Relaxed structures: Al0.9375Ga0.0625Sb/In0.25Ga0.75Sb on InAs(001)

Each layer is strained to the substrate's lattice, and an alloy is one quasirandom cell.

A superlattice of the two layers (Al23Ga18In7Sb48), relaxed in r2SCAN:
96
Lattice="8.6069 0 0 0 8.6069 0 0 0 37.7115" pbc="T T T"
Al 4.334 0.008 0.804
Al 8.571 0.007 0.793
Al 8.571 4.298 0.801
Al 4.335 4.298 0.854
Sb 2.146 0.008 2.323
Sb 2.137 4.298 2.342
Sb 6.456 0.004 2.394
Sb 6.468 4.302 2.415
Al 2.147 2.148 3.907
Al 2.148 6.461 3.892
Al 6.459 6.461 3.945
Al 6.459 2.148 3.951
Sb 0.01 2.151 5.487
Sb 4.294 2.152 5.48
Sb 0.014 6.459 5.476
Sb 4.29 6.457 5.47
Al 0.005 4.309 7.034
Al 4.301 4.309 7.033
Al 0.006 8.604 7.034
Al 4.301 8.604 7.032
Sb 2.152 0.001 8.584
Sb 2.153 4.305 8.589
Sb 6.457 4.312 8.59
Sb 6.459 8.603 8.584
Al 2.15 2.149 10.136
Al 6.462 2.15 10.141
Al 2.151 6.46 10.133
Ga 6.463 6.462 10.137
Sb 4.302 2.14 11.682
Sb 0.007 2.15 11.701
Sb 0.001 6.459 11.692
Sb 4.309 6.469 11.673
Al 4.301 4.307 13.202
Al 0.01 4.307 13.25
Al 0.009 8.605 13.259
Al 4.301 8.605 13.252
Sb 6.455 0 14.801
Sb 2.181 4.31 14.792
Sb 6.434 4.305 14.758
Sb 2.158 8.603 14.833
Al 6.437 2.172 16.325
Al 6.437 6.437 16.328
Al 2.18 2.171 16.372
Al 2.18 6.437 16.385
Sb 8.588 2.241 17.847
Sb 4.335 2.153 17.942
Sb 8.584 6.367 17.857
Sb 4.339 6.455 17.951
Ga 4.36 0.004 19.492
In 8.563 0.005 19.483
Ga 4.347 4.299 19.492
Ga 8.559 4.3 19.48
Sb 2.144 4.303 20.929
Sb 2.246 0.001 21.014
Sb 6.455 4.293 21.108
Sb 6.375 0.01 21.193
In 2.158 2.177 22.701
Ga 6.434 2.172 22.717
In 2.158 6.431 22.7
Ga 6.434 6.435 22.674
Sb 8.518 2.151 24.338
Sb 4.403 6.442 24.325
Sb 8.495 6.453 24.304
Sb 4.381 2.163 24.359
Ga 4.35 4.317 25.858
Ga 8.553 4.317 25.855
Ga 4.352 8.59 25.86
Ga 8.553 8.59 25.857
Sb 2.16 4.38 27.311
Sb 2.15 8.518 27.331
Sb 6.438 4.303 27.44
Sb 6.452 0 27.463
In 2.169 2.157 28.977
Ga 6.432 2.167 28.976
Ga 2.174 6.434 28.957
Ga 6.438 6.44 28.97
Sb 8.598 6.377 30.46
Sb 4.321 6.451 30.543
Sb 4.406 2.144 30.636
Sb 8.5 2.237 30.559
Ga 4.356 4.321 32.125
Ga 8.543 4.335 32.12
Ga 4.374 8.577 32.133
In 8.551 8.58 32.143
Sb 2.144 4.308 33.549
Sb 2.253 8.605 33.647
Sb 6.448 4.332 33.762
Sb 6.368 8.582 33.86
In 2.165 2.183 35.326
Ga 6.428 2.178 35.327
In 2.166 6.427 35.333
Ga 6.427 6.43 35.381
Sb 8.512 2.156 36.946
Sb 4.388 2.178 36.99
Sb 4.375 6.431 37.015
Sb 8.523 6.452 36.969
